Relaxed structures: F-43m VFeSb(110) on F-43m InP(110)

1 cell of VFeSb(110) on 1 of InP(110), with [1-10] along [1-10]; the film is strained by +2.6% and +2.6% in the plane and −2.6% along its normal. The learned potential PET-MAD placed the film on the substrate, for up to three pairs of terminations. DFT then relaxed up to 6 Å on each side of the interface, with the rest of the substrate held and the rest of the film rigid, and the same atoms of each slab alone.

The strained slab of F-43m VFeSb(110) alone (11 Fe, 11 Sb and 11 V atoms), relaxed in r2SCAN+rVV10:
33
Lattice="4.162 0 0 0 5.886 0 0 0 33.6" pbc="T T F"
Sb 4.15 1.411 6.679
Fe 2.069 2.926 7.125
V 4.151 4.448 7.121
V 2.069 1.65 8.788
Fe 4.15 5.882 8.822
Sb 2.069 4.565 8.971
Sb 4.15 1.571 10.829
Fe 2.069 3.011 10.91
V 4.151 4.498 10.906
Fe 4.151 0.068 12.846
V 2.069 1.595 12.848
Sb 2.07 4.547 12.846
Sb 4.151 1.604 14.822
Fe 2.07 3.011 14.822
V 4.15 4.538 14.825
Fe 4.151 0.068 16.798
V 2.069 1.595 16.801
Sb 2.07 4.547 16.799
Sb 4.151 1.604 18.775
Fe 2.07 3.011 18.775
V 4.15 4.538 18.777
Fe 4.151 0.068 20.751
V 2.069 1.595 20.753
Sb 2.07 4.547 20.751
Fe 2.067 2.984 22.66
V 4.151 4.492 22.679
Sb 4.149 1.561 22.773
Sb 2.068 4.523 24.617
Fe 4.15 5.87 24.745
V 2.072 1.58 24.819
Fe 2.074 2.929 26.466
V 4.149 4.387 26.477
Sb 4.151 1.423 26.885
